Relaxed crystal structures

LaSm3Fe4O12 (Pm), relaxed in r2SCAN+U:
{"group": "Pm", "cell": {"a": 5.43, "b": 7.759, "c": 5.617, "beta": 90.12}, "sites": [["La", "1a", -0.002, 0, -0.0058], ["Sm", "1a", 0.4733, 0, 0.5054], ["Sm", "1b", 0.5019, 0.5, 0.3925], ["Sm", "1b", 0.9725, 0.5, 0.8879], ["Fe", "2c", 0.4867, 0.2529, 0.9492], ["Fe", "2c", 0.9892, 0.2521, 0.4461], ["O", "1a", 0.5661, 0, 0.9196], ["O", "1a", 0.892, 0, 0.4289], ["O", "1b", 0.0841, 0.5, 0.4765], ["O", "1b", 0.3891, 0.5, 0.981], ["O", "2c", 0.1953, 0.2066, 0.7404], ["O", "2c", 0.2904, 0.2028, 0.25], ["O", "2c", 0.6941, 0.3018, 0.6546], ["O", "2c", 0.7853, 0.3029, 0.152]]}
